Relaxed structures from a DFT study of these cases:
- Al on Zn's site with added H near the interface of amorphous HfO2 on amorphous InGaZn4O7
- Al on Zn's site near the interface of amorphous HfO2 on amorphous InGaZn4O7

They can include metastable forms and reference structures, such as a clean host or a free molecule. Learned potentials proposed many of the starting structures, and made any amorphous part.

A periodic cell (AlGa11Hf40In11O157Zn43, charge +1), relaxed in HSE06:
263
Lattice="11 0 0 0 11 0 0 0 26.5684" pbc="T T T"
O 4.419 8.618 0.04
O 2.967 6.481 0.596
O 10.956 7.128 0.551
In 1.489 2.557 0.839
O 6.78 8.988 0.898
O 9.722 9.508 0.914
Zn 0.141 10.829 1.039
Zn 7.332 7.12 1.107
O 6.162 5.557 1.31
Zn 2.874 8.404 1.316
O 1.885 10.009 1.344
Zn 5.883 1.824 1.446
O 5.172 0.002 1.476
O 1.312 4.517 1.452
In 7.985 10.532 1.56
Zn 4.395 6.013 1.934
O 10.864 1.62 2.005
Zn 3.321 0.098 2.114
Zn 10.166 7.921 2.206
O 7.806 1.461 2.252
O 2.616 1.891 2.469
Zn 5.546 9.216 2.471
O 5.364 3.257 2.615
O 8.873 4.137 2.7
Zn 6.893 4.383 2.714
Ga 9.29 2.378 2.752
O 8.416 7.245 2.795
O 4.245 7.856 2.771
Zn 1.461 5.204 3.216
O 3.439 5.494 3.631
O 7.051 9.981 3.577
Zn 0.966 1.865 3.716
O 0.09 6.51 3.689
In 3.709 3.234 3.763
O 10.256 9.168 3.961
O 3.971 10.566 3.961
In 9.013 5.703 4.147
Zn 5.75 0.202 4.444
O 1.704 3.558 4.433
Zn 8.182 8.647 4.406
O 9.933 1.877 4.488
Ga 3.704 7.184 4.466
O 7.053 4.875 4.637
O 2.19 8.346 4.611
Zn 10.096 10.944 4.738
Ga 0.398 7.94 4.82
O 1.278 0.337 5.099
O 4.963 2.079 5.08
Ga 2.727 10.055 5.153
Zn 6.313 3.375 5.528
O 8.224 7.193 5.692
O 5.023 7.446 5.696
Zn 0.972 4.649 5.943
O 9.975 4.945 5.887
Zn 9.509 3.041 6.095
Zn 6.471 6.164 6.066
O 8.897 10.476 6.178
O 5.991 10.851 6.419
O 2.205 5.993 6.52
O 0.01 7.92 6.604
Ga 1.169 1.344 6.669
Zn 4.636 1.288 6.816
O 7.728 2.428 6.776
O 0.387 2.956 6.942
O 5.357 4.57 6.927
Zn 5.285 8.984 6.889
O 3.329 9.641 6.855
Ga 7.643 0.521 6.998
In 9.417 6.553 7.349
Zn 10.144 9.554 7.384
O 2.812 1.197 7.489
Zn 3.684 5.294 7.536
O 0.189 0.221 7.753
Zn 1.794 7.447 7.776
O 7.641 5.524 8.067
Ga 2.622 10.434 8.443
O 5.24 2.051 8.53
In 6.579 3.674 8.453
O 6.264 8.334 8.5
Zn 0.639 3.903 8.713
O 7.632 0.246 8.81
O 10.759 5.653 8.751
O 9.375 8.393 8.795
O 1.476 9.025 8.894
O 2.599 4.082 8.957
O 3.489 6.851 8.997
Zn 3.314 2.296 9.231
Ga 0.21 0.911 9.464
O 4.19 10.317 9.525
Zn 5.725 0.539 9.633
In 6.693 6.474 9.649
Zn 4.507 8.38 9.736
O 10.731 2.6 9.826
O 1.99 0.678 9.915
In 7.674 9.331 9.856
O 5.369 4.857 10.08
In 10.9 8.963 10.326
O 7.377 3.09 10.439
O 10.01 10.905 10.37
Zn 8.229 1.311 10.491
In 3.284 5.381 10.492
Ga 10.352 5.956 10.491
O 8.482 6.144 10.867
O 0.752 7.121 11.044
O 6.072 7.939 11.022
O 4.052 2.036 11.083
O 6.824 10.932 11.178
Zn 5.579 3.295 11.377
O 8.959 8.844 11.511
In 3.225 10.853 11.484
Zn 8.445 4.28 11.599
O 10.435 4.567 11.703
O 3.653 8.827 11.748
Zn 10.785 2.626 11.776
O 1.285 9.643 11.973
O 2.173 4.449 12.11
Al 2.075 7.969 12.085
O 9.113 1.601 12.329
Zn 2.675 2.591 12.293
O 3.646 6.501 12.267
Zn 9.391 10.611 12.265
Zn 8.249 7.36 12.531
Ga 5.008 7.739 12.61
O 1.03 1.698 12.951
Zn 6.292 10.898 13.039
Zn 0.602 5.417 13.08
O 5.181 3.927 13.204
O 4.329 0.341 13.27
O 8.236 4.123 13.546
O 6.522 6.973 13.461
Zn 3.497 4.982 13.588
O 1.463 7.27 13.606
Zn 0.947 10.79 13.708
O 9.594 6.645 13.834
O 6.666 1.672 13.914
Ga 8.379 2.304 13.913
O 10.129 9.962 13.922
Zn 6.516 5.044 13.987
O 3.035 2.816 14.277
Zn 10.738 8.123 14.29
O 7.129 9.618 14.291
O 4.504 8.268 14.504
O 10.982 4.233 14.61
Hf 4.927 2.257 14.733
O 2.155 9.73 14.891
Zn 4.069 10.236 14.872
Hf 1.165 2.621 14.97
O 9.383 1.531 15.239
Hf 9.299 5.234 15.291
O 3.031 5.684 15.377
Hf 2.565 7.671 15.373
Hf 8.736 10.28 15.438
Hf 6.54 7.841 15.494
O 0.957 0.835 15.632
O 7.295 5.886 15.624
O 5.124 3.771 16.023
O 4.747 0.723 16.072
O 0.66 7.796 16.071
O 8.457 8.323 16.111
O 8.206 3.739 16.2
O 7.558 0.465 16.58
O 10.3 9.899 16.646
O 1.899 3.281 16.739
O 5.336 6.595 16.922
O 5.834 9.126 16.944
Hf 1.338 10.255 16.885
Hf 3.382 4.663 17.146
O 9.795 5.979 17.071
O 2.967 8.773 17.073
Hf 8.773 2.078 17.232
Hf 6.644 4.722 17.369
Hf 10.185 7.944 17.496
Hf 5.859 0.087 17.693
O 10.276 3.481 18.044
O 1.975 0.677 18.086
Hf 4.492 7.938 18.154
O 10.182 0.982 18.289
O 7.274 2.891 18.327
O 2.969 6.274 18.296
Hf 0.93 2.285 18.492
O 4.907 4.302 18.471
O 0.538 9.223 18.611
O 7.699 5.843 18.718
O 8.829 8.657 18.914
O 7.478 0.302 19.037
O 4.73 9.893 18.962
O 2.332 3.837 19.129
O 5.104 1.51 19.194
Hf 9.591 5.106 19.159
O 0.189 6.675 19.17
Hf 9.318 10.621 19.597
O 5.64 7.43 19.801
Hf 4.199 3.259 20.067
Hf 1.805 5.677 20.068
Hf 7.219 2.031 20.337
Hf 7.683 7.675 20.262
O 8.669 3.651 20.377
Hf 1.142 8.878 20.441
O 0.65 2.022 20.487
Hf 4.392 0.011 20.563
O 2.721 7.561 20.632
O 2.431 10.378 20.641
O 10.957 4.664 20.732
O 8.991 1.157 20.841
O 8.986 6.392 20.918
O 10.87 10.379 21.024
O 5.895 3.456 21.087
O 3.366 1.715 21.169
O 3.511 4.946 21.182
O 8.351 9.526 21.267
O 6.175 0.549 21.437
Hf 10.036 2.767 21.558
Hf 4.711 7.398 21.657
Hf 1.605 0.815 21.878
O 4.759 9.454 21.855
O 10.976 7.971 22.025
O 6.739 7.97 22.126
O 1.392 5.915 22.307
Hf 10.201 5.91 22.469
O 7.823 2.557 22.643
O 5.725 5.898 22.616
Hf 6.654 10.026 22.669
O 10.838 1.165 22.945
O 1.68 3.15 22.889
Hf 9.951 9.878 22.87
Hf 6.518 4.089 22.973
O 1.519 9.73 23.012
Hf 2.883 4.6 23.114
O 10.288 3.964 23.196
O 3.581 7.361 23.34
O 8.266 5.503 23.43
Hf 1.545 7.69 23.45
O 8.316 10.901 23.523
O 4.593 3.489 23.612
O 2.41 0.956 23.791
O 8.876 8.278 23.767
Hf 7.134 7.104 24.091
O 5.737 0.635 24.238
Hf 0.497 2.475 24.512
O 10.96 6.742 24.472
O 6.117 8.929 24.453
Hf 7.749 1.506 24.621
O 2.442 5.699 24.788
O 10.757 9.727 24.798
Hf 4.074 1.889 24.864
Zn 9.119 4.154 24.89
O 7.167 3.578 24.951
Hf 1.842 10.436 25.033
O 9.528 2.124 25.105
O 5.622 6.127 25.223
O 2.134 8.409 25.267
Hf 3.924 7.151 25.415
O 2.381 2.949 25.544
O 10.976 4.135 25.728
Hf 9.859 8.122 25.659
O 3.679 0.042 25.762
O 8.193 7.035 25.906
O 0.823 0.927 26.04
Hf 5.584 10.202 26.029
O 7.321 0.372 26.273
Zn 5.917 4.415 26.258
O 5.093 2.633 26.391
Hf 1.095 5.667 26.375

A periodic cell (AlGa11Hf40In11O157Zn43, net moment 1 μB), relaxed in HSE06:
263
Lattice="11 0 0 0 11 0 0 0 26.5684" pbc="T T T"
O 4.386 8.599 0.108
O 10.937 7.102 0.537
O 2.941 6.465 0.639
In 1.478 2.507 0.844
O 6.76 8.958 0.917
O 9.709 9.486 0.874
Zn 7.333 7.095 1.107
Zn 0.147 10.786 1.051
O 6.16 5.538 1.304
Zn 5.902 1.781 1.424
Zn 2.863 8.365 1.43
O 1.871 9.97 1.423
O 1.279 4.467 1.452
O 5.157 10.969 1.498
In 7.979 10.494 1.571
O 10.87 1.579 2.01
Zn 4.418 6.027 1.966
Zn 3.316 0.064 2.154
Zn 10.165 7.909 2.178
O 7.827 1.427 2.26
O 2.628 1.867 2.465
Zn 5.525 9.151 2.513
O 5.405 3.216 2.586
Ga 9.304 2.362 2.748
O 8.895 4.122 2.672
Zn 6.914 4.365 2.695
O 8.424 7.235 2.778
O 4.216 7.808 2.862
Zn 1.473 5.173 3.197
O 3.455 5.417 3.597
O 0.112 6.51 3.648
O 7.039 9.959 3.571
Zn 0.987 1.851 3.717
In 3.74 3.213 3.732
O 10.255 9.174 3.91
O 3.982 10.581 4.005
In 9.047 5.695 4.121
Zn 5.774 0.227 4.415
O 1.725 3.535 4.42
Zn 8.202 8.657 4.404
O 9.962 1.891 4.485
O 7.092 4.885 4.611
Ga 3.607 7.041 4.602
O 2.184 8.36 4.577
Zn 10.129 10.955 4.692
Ga 0.4 7.955 4.766
O 1.279 0.316 5.102
O 5.01 2.086 5.051
Ga 2.734 10.034 5.171
Zn 6.364 3.38 5.496
O 8.284 7.191 5.666
O 5.05 7.409 5.681
Zn 1.063 4.683 5.9
O 10.059 4.967 5.866
Zn 9.579 3.064 6.091
Zn 6.524 6.166 6.059
O 8.89 10.454 6.091
O 2.399 6.093 6.232
O 5.998 10.86 6.405
O 0.092 7.949 6.575
Ga 1.198 1.347 6.662
O 7.777 2.437 6.74
Zn 4.672 1.335 6.791
Zn 5.338 8.981 6.779
Ga 7.676 0.528 6.943
O 0.472 2.994 6.933
O 5.399 4.547 6.909
O 3.278 9.511 6.893
In 9.478 6.562 7.319
Zn 10.16 9.586 7.295
O 2.856 1.14 7.449
Zn 3.73 5.322 7.471
Zn 2.009 7.672 7.535
O 0.148 0.275 7.74
O 7.691 5.528 8.028
In 6.645 3.663 8.41
O 6.314 8.34 8.386
O 5.252 2.06 8.525
Ga 2.674 10.461 8.496
Zn 0.653 3.924 8.712
O 9.352 8.426 8.698
O 7.709 0.28 8.755
O 10.758 5.66 8.772
O 3.502 6.889 8.796
O 2.616 4.165 8.926
O 1.504 9.068 8.893
Zn 3.334 2.375 9.227
Ga 0.278 0.952 9.455
Zn 4.598 8.336 9.526
Zn 5.757 0.549 9.6
In 6.764 6.473 9.62
O 4.212 10.259 9.622
O 10.712 2.621 9.821
In 7.65 9.358 9.799
O 2.064 0.761 9.888
O 5.356 4.962 10.121
In 10.838 8.956 10.149
Zn 8.261 1.383 10.433
O 7.386 3.159 10.425
In 3.319 5.55 10.434
O 10.17 10.909 10.424
Ga 10.337 5.957 10.503
O 8.491 6.15 10.896
O 6.083 8.002 10.894
O 6.924 0.014 11.099
O 4.062 2.135 11.075
O 0.594 7.24 11.091
Zn 5.572 3.38 11.363
In 3.375 0 11.547
O 8.945 8.877 11.454
Zn 8.467 4.298 11.63
O 10.507 4.598 11.738
O 3.525 7.35 11.734
Zn 10.759 2.633 11.773
O 1.714 9.715 12.039
Al 1.908 7.97 12.096
O 2.41 4.732 12.181
Zn 9.427 10.626 12.233
O 9.086 1.617 12.307
Zn 2.737 2.707 12.41
Zn 8.273 7.416 12.536
Ga 5.113 8.01 12.564
O 4.772 9.818 12.638
O 1.018 1.86 12.99
Zn 6.437 10.813 12.957
Zn 0.632 5.436 13.132
O 5.168 3.993 13.218
O 6.491 7.034 13.396
O 3.701 0.962 13.48
O 8.217 4.122 13.558
O 1.457 7.257 13.639
Zn 1.063 10.883 13.733
O 6.566 1.62 13.837
Zn 3.53 4.977 13.808
Ga 8.287 2.293 13.876
Zn 6.522 5.103 13.946
O 9.551 6.687 13.874
O 10.222 9.996 13.87
Zn 10.727 8.144 14.339
O 7.214 9.577 14.282
O 2.931 3.168 14.439
Zn 4.075 10.275 14.601
Hf 4.812 2.22 14.7
O 10.951 4.321 14.66
O 4.494 8.173 14.661
Hf 1.1 2.695 15.011
O 2.188 9.752 14.951
O 9.331 1.555 15.2
Hf 9.271 5.287 15.352
Hf 2.572 7.737 15.44
Hf 8.77 10.318 15.393
O 3.024 5.765 15.488
Hf 6.517 7.856 15.509
O 0.969 0.869 15.63
O 7.262 5.91 15.6
O 4.78 0.679 16.029
O 5.049 3.774 16.057
O 0.631 7.817 16.099
O 8.479 8.345 16.126
O 8.186 3.775 16.225
O 7.565 0.444 16.562
O 10.312 9.943 16.585
O 1.792 3.324 16.823
Hf 1.34 10.308 16.909
O 5.371 6.568 16.998
O 5.855 9.1 16.98
Hf 8.736 2.083 17.225
Hf 3.352 4.628 17.181
O 9.796 6.016 17.152
O 2.897 8.754 17.196
Hf 6.579 4.708 17.368
Hf 10.133 8.016 17.479
Hf 5.857 0.064 17.675
O 1.967 0.73 18.102
O 10.222 3.494 18.063
Hf 4.487 7.912 18.189
O 10.153 1.002 18.276
O 7.226 2.843 18.314
O 2.988 6.239 18.36
Hf 0.887 2.31 18.528
O 4.877 4.259 18.514
O 0.37 9.377 18.628
O 7.652 5.787 18.736
O 8.77 8.652 18.918
O 7.477 0.267 19.023
O 4.734 9.872 18.96
O 5.084 1.478 19.211
O 2.313 3.81 19.197
Hf 9.523 5.092 19.195
O 0.296 6.859 19.321
Hf 9.342 10.6 19.578
O 5.631 7.426 19.837
Hf 4.174 3.218 20.101
Hf 1.824 5.67 20.11
Hf 7.186 1.974 20.318
Hf 7.658 7.697 20.305
O 8.632 3.618 20.369
Hf 1.062 8.762 20.384
O 0.613 1.993 20.519
O 2.387 10.301 20.576
Hf 4.344 10.959 20.554
O 10.927 4.667 20.72
O 2.727 7.556 20.67
O 8.969 1.117 20.837
O 8.966 6.391 20.922
O 10.862 10.329 21.046
O 5.883 3.401 21.107
O 3.32 1.653 21.177
O 3.543 4.961 21.201
O 8.343 9.505 21.278
O 6.142 0.509 21.43
Hf 9.991 2.729 21.575
Hf 4.685 7.376 21.68
Hf 1.568 0.709 21.848
O 4.703 9.435 21.891
O 10.945 7.965 22.055
O 6.702 7.982 22.161
O 1.384 5.91 22.316
Hf 10.199 5.889 22.473
O 5.742 5.875 22.628
O 7.842 2.528 22.655
Hf 6.581 10.036 22.724
O 10.825 1.144 22.939
Hf 9.887 9.849 22.857
O 1.712 3.218 22.953
Hf 6.529 4.06 22.97
O 1.588 9.712 23.008
Hf 2.927 4.645 23.147
O 10.284 3.939 23.188
O 8.264 5.483 23.432
O 3.561 7.266 23.362
Hf 1.532 7.691 23.451
O 8.28 10.878 23.545
O 4.608 3.47 23.622
O 2.354 0.967 23.781
O 8.833 8.259 23.778
Hf 7.101 7.072 24.098
O 5.728 0.582 24.219
Hf 0.526 2.449 24.495
O 10.948 6.718 24.462
O 6.059 8.885 24.495
Hf 7.745 1.49 24.649
O 10.763 9.671 24.75
Hf 4.056 1.867 24.849
O 2.44 5.665 24.847
Zn 9.129 4.125 24.888
O 7.172 3.563 24.955
Hf 1.832 10.416 25.012
O 9.53 2.09 25.097
O 5.588 6.104 25.238
O 2.136 8.394 25.264
Hf 3.895 7.141 25.467
O 2.393 2.895 25.579
Hf 9.841 8.092 25.644
O 3.665 0.011 25.741
O 10.98 4.098 25.719
O 8.178 6.999 25.904
O 0.81 0.881 26.039
Hf 5.555 10.167 26.067
O 7.289 0.357 26.295
Zn 5.9 4.388 26.26
O 5.111 2.583 26.361
Hf 1.079 5.632 26.395

A periodic cell (AlGa11HHf40In11O157Zn43, charge +2), relaxed in r2SCAN:
264
Lattice="11 0 0 0 11 0 0 0 26.5684" pbc="T T T"
O 4.384 8.606 0.128
O 2.941 6.469 0.645
O 10.951 7.116 0.565
In 1.512 2.515 0.826
O 6.769 8.966 0.913
O 9.715 9.496 0.902
Zn 0.151 10.793 1.038
Zn 7.329 7.105 1.106
O 6.164 5.548 1.317
Zn 5.897 1.789 1.429
Zn 2.839 8.364 1.421
O 1.304 4.47 1.464
O 1.846 9.96 1.502
O 5.167 10.972 1.542
In 7.981 10.514 1.579
O 10.874 1.581 2.003
Zn 4.412 6.015 1.95
Zn 3.321 0.043 2.158
Zn 10.176 7.934 2.185
O 7.803 1.441 2.308
O 2.636 1.853 2.467
Zn 5.529 9.139 2.493
O 5.423 3.226 2.608
O 8.907 4.131 2.646
Ga 9.309 2.367 2.729
Zn 6.935 4.366 2.675
O 8.426 7.247 2.776
O 4.227 7.804 2.857
Zn 1.469 5.167 3.21
O 3.448 5.417 3.601
O 7.037 9.95 3.585
Zn 0.988 1.837 3.698
In 3.734 3.212 3.724
O 0.113 6.494 3.674
O 10.248 9.153 3.943
O 3.978 10.576 4.035
In 9.06 5.69 4.098
Zn 5.78 0.228 4.379
O 1.721 3.511 4.441
Zn 8.182 8.63 4.374
O 9.956 1.886 4.48
O 7.107 4.882 4.61
Ga 3.623 7.057 4.561
O 2.182 8.341 4.572
Zn 10.112 10.952 4.641
Ga 0.403 7.938 4.792
O 5.024 2.054 5.032
O 1.256 0.294 5.091
Ga 2.709 10.02 5.164
Zn 6.352 3.369 5.432
O 8.283 7.192 5.659
O 5.027 7.384 5.709
Zn 1.046 4.657 5.906
O 10.051 4.939 5.864
Zn 6.524 6.154 6.048
Zn 9.546 3.045 6.065
O 8.902 10.498 6.089
O 2.344 6.075 6.26
O 5.984 10.842 6.414
Ga 1.174 1.314 6.648
O 0.114 7.956 6.621
O 7.75 2.439 6.734
Zn 5.341 8.981 6.738
Zn 4.653 1.32 6.755
Ga 7.66 0.534 6.933
O 0.422 2.941 6.931
O 5.371 4.524 6.861
O 3.211 9.464 6.908
In 9.473 6.528 7.292
Zn 10.122 9.578 7.258
O 2.849 1.141 7.435
Zn 3.72 5.314 7.408
Zn 2.017 7.665 7.551
O 0.252 0.161 7.779
O 7.666 5.512 7.983
O 6.299 8.323 8.347
In 6.612 3.658 8.381
O 5.24 2.043 8.49
Ga 2.663 10.463 8.47
O 9.262 8.39 8.633
Zn 0.643 3.851 8.692
O 10.737 5.585 8.739
O 7.739 0.275 8.754
O 3.497 6.857 8.797
O 2.6 4.123 8.871
O 1.561 9.032 9.066
Zn 3.33 2.353 9.193
Zn 5.789 0.549 9.533
Ga 0.306 0.883 9.489
Zn 4.59 8.315 9.474
In 6.769 6.463 9.591
O 4.248 10.252 9.564
O 10.713 2.553 9.829
In 7.577 9.348 9.802
O 2.106 0.739 9.917
O 5.39 4.905 10.04
In 10.695 8.81 10.098
Zn 8.26 1.365 10.442
O 7.391 3.131 10.394
In 3.35 5.442 10.393
Ga 10.326 5.826 10.476
O 10.232 10.811 10.46
H 1.914 9.428 10.633
O 8.489 6.108 10.867
O 6.061 7.985 10.864
O 4.067 2.19 11.05
O 0.577 7.132 11.041
O 6.882 0.016 11.09
Zn 5.616 3.369 11.363
O 8.902 8.839 11.441
In 3.551 0.078 11.523
Zn 8.425 4.26 11.639
O 1.954 9.477 11.638
O 10.468 4.516 11.748
Zn 10.76 2.575 11.792
O 3.604 7.145 11.796
Al 1.961 7.729 12.02
O 2.347 4.687 12.128
Zn 9.414 10.587 12.237
O 9.078 1.57 12.298
Zn 2.714 2.688 12.418
Zn 8.285 7.36 12.534
Ga 5.136 7.979 12.581
O 4.808 9.798 12.615
O 1.004 1.833 13.041
Zn 6.475 10.795 12.982
Zn 0.516 5.451 13.148
O 5.156 4.013 13.165
O 6.527 7.013 13.388
O 3.71 0.97 13.452
O 8.196 4.099 13.547
O 1.449 7.248 13.6
Zn 3.506 5.01 13.725
O 6.563 1.621 13.813
O 9.615 6.649 13.812
Ga 8.298 2.27 13.893
O 10.252 9.979 13.854
Zn 0.927 0.051 13.965
Zn 6.492 5.08 13.98
O 7.263 9.568 14.274
O 2.954 3.189 14.415
Zn 10.735 8.135 14.36
O 4.521 8.206 14.628
Zn 4.063 10.284 14.583
Hf 4.83 2.242 14.706
O 10.946 4.32 14.67
O 2.134 9.778 14.851
Hf 1.149 2.774 15.079
O 9.36 1.508 15.188
Hf 9.258 5.284 15.351
O 3.06 5.792 15.424
Hf 2.578 7.757 15.395
Hf 8.805 10.282 15.434
Hf 6.539 7.859 15.521
O 7.263 5.905 15.598
O 0.996 0.958 15.762
O 4.772 0.68 16.009
O 5.097 3.796 16.019
O 0.658 7.708 16.071
O 8.512 8.312 16.122
O 8.206 3.741 16.187
O 7.588 0.418 16.572
O 10.402 9.891 16.582
O 1.86 3.398 16.852
O 5.341 6.566 16.98
O 5.89 9.102 16.994
Hf 1.406 10.322 16.98
O 9.771 5.985 17.127
O 2.951 8.817 17.106
Hf 8.767 2.071 17.227
Hf 3.398 4.733 17.175
Hf 6.609 4.701 17.373
Hf 10.222 7.955 17.519
Hf 5.852 0.08 17.68
O 10.232 3.48 18.066
O 2.015 0.744 18.178
Hf 4.492 7.931 18.187
O 10.174 0.961 18.279
O 7.248 2.851 18.3
O 2.982 6.311 18.364
O 4.893 4.291 18.499
Hf 0.904 2.329 18.552
O 0.554 9.263 18.621
O 7.659 5.808 18.72
O 8.839 8.657 18.925
O 7.451 0.276 19.036
O 4.702 9.907 18.951
O 5.099 1.517 19.208
O 2.294 3.854 19.239
Hf 9.546 5.118 19.192
O 0.189 6.713 19.213
Hf 9.299 10.621 19.61
O 5.622 7.44 19.829
Hf 4.173 3.265 20.103
Hf 1.771 5.676 20.148
Hf 7.175 2.012 20.321
Hf 7.66 7.713 20.297
O 8.621 3.642 20.378
O 0.583 2.027 20.52
Hf 1.111 8.864 20.473
Hf 4.359 0.006 20.565
O 2.399 10.377 20.641
O 2.684 7.562 20.719
O 10.902 4.677 20.773
O 8.945 1.147 20.853
O 8.935 6.397 20.942
O 10.837 10.373 21.042
O 5.884 3.443 21.113
O 3.334 1.717 21.171
O 3.53 4.977 21.241
O 8.315 9.528 21.28
O 6.144 0.551 21.456
Hf 9.962 2.767 21.6
Hf 4.683 7.367 21.691
Hf 1.574 0.816 21.881
O 4.72 9.446 21.861
O 10.945 7.944 22.042
O 6.706 7.977 22.164
O 1.373 5.879 22.346
Hf 10.159 5.915 22.509
O 7.848 2.555 22.68
O 5.734 5.886 22.656
Hf 6.592 10.034 22.708
O 1.657 3.119 22.889
Hf 9.917 9.868 22.887
O 10.81 1.142 22.981
Hf 6.509 4.07 22.994
O 1.494 9.702 22.998
O 10.268 3.95 23.242
Hf 2.866 4.566 23.161
O 3.582 7.354 23.384
O 8.251 5.484 23.463
Hf 1.542 7.669 23.456
O 4.588 3.461 23.625
O 8.283 10.883 23.556
O 2.446 0.915 23.764
O 8.856 8.249 23.774
Hf 7.097 7.086 24.109
O 5.71 0.601 24.247
Hf 0.459 2.476 24.524
O 10.951 6.725 24.49
O 6.067 8.906 24.503
Hf 7.736 1.494 24.656
O 2.434 5.686 24.825
O 10.734 9.72 24.803
Hf 4.064 1.856 24.864
Zn 9.089 4.155 24.937
O 7.143 3.563 24.987
Hf 1.823 10.42 25
O 9.507 2.097 25.158
O 5.594 6.113 25.261
O 2.118 8.409 25.281
O 2.359 2.943 25.507
Hf 3.903 7.153 25.466
Hf 9.846 8.102 25.661
O 3.642 0.023 25.81
O 10.943 4.123 25.757
O 8.181 7.009 25.917
O 0.825 0.898 26.044
Hf 5.545 10.178 26.072
O 7.263 0.393 26.324
Zn 5.878 4.394 26.279
O 5.053 2.613 26.412
Hf 1.08 5.647 26.4
